Relaxed surfaces of InTaS2 (P-6m2)

Miller indices refer to the conventional cell with roughly a = 3.3 Å, c = 8.7 Å. A slab's termination, or an adsorbate's site, needn't be the most stable one. Unless it was free, the lattice is the bulk crystal's, which may come from another functional.

A (0001) slab (4 In, 8 S and 4 Ta atoms), relaxed in r2SCAN:
16
Lattice="3.3102 0 0 0 5.7334 0 0 0 32.533" pbc="T T F"
In 1.554 4.637 8.303
S 1.554 2.816 10.335
S 3.209 5.727 10.349
Ta 3.209 1.899 11.92
Ta 1.554 4.734 11.925
S 1.554 2.838 13.48
S 3.209 5.705 13.468
In 3.211 0.006 16.348
In 1.556 2.874 16.347
S 1.542 2.84 19.214
S 3.197 5.707 19.227
Ta 3.198 1.901 20.774
Ta 1.542 4.736 20.769
S 3.197 5.729 22.346
S 1.543 2.818 22.36
In 1.542 4.639 24.392

A (0001) slab (2 In, 4 S and 2 Ta atoms), relaxed in r2SCAN with the first 3 atoms held:
8
Lattice="3.3102 0 0 -1.6551 2.8667 0 0 0 29.6813" pbc="T T F"
In 0 0 13.415
S 0 0 16.266
Ta 0 1.911 17.823
S 0 0 7.424
Ta 0 1.911 8.969
S 0 0 10.532
S 0 0 19.383
In 0 0 22.075
